Relaxed point defects in C17Sc6Nb12 (P-31m)

Each is one defect in a periodic cell, named by the atoms that it adds and removes. Nearby atoms may have rearranged, and its site needn't be the most stable one. Unless it was free, the lattice is the bulk crystal's, which may come from another functional.

One interstitial H atom (C17HNb12Sc6), relaxed in r2SCAN with the lattice free:
36
Lattice="0 0 -15.7555 -2.7682 -4.7947 -15.7555 -2.7682 4.7947 -15.7555" pbc="T T T"
Nb -5.534 0 -43.357
Nb -4.624 -1.577 -40.731
Nb -4.624 1.577 -40.731
C -5.534 0 -39.431
C -4.608 -1.604 -36.861
C -4.608 1.604 -36.861
Nb -5.534 0 -35.505
C -3.679 -3.214 -34.317
C -3.709 0 -34.317
C -3.679 3.214 -34.317
Sc -4.569 -1.671 -32.93
Sc -4.569 1.671 -32.93
H -5.534 0 -31.554
Sc -3.731 -3.123 -30.178
Sc -3.605 0 -30.178
Sc -3.731 3.123 -30.178
C -4.622 -1.581 -28.79
C -4.622 1.581 -28.79
Nb -2.766 -1.598 -27.515
Nb -2.766 1.598 -27.515
C -3.692 -3.19 -26.246
C -3.682 0 -26.246
C -3.692 3.19 -26.246
Nb -1.819 0 -24.975
C -2.766 -1.598 -23.676
C -2.766 1.598 -23.676
Nb -3.677 -3.218 -22.376
Nb -3.714 0 -22.376
Nb -3.677 3.218 -22.376
C -1.851 0 -21.106
Nb -2.766 -1.598 -19.837
Nb -2.766 1.598 -19.837
Sc -1.928 0 -17.174
C -2.766 -1.598 -15.798
C -2.766 1.598 -15.798
C -1.823 0 -13.035
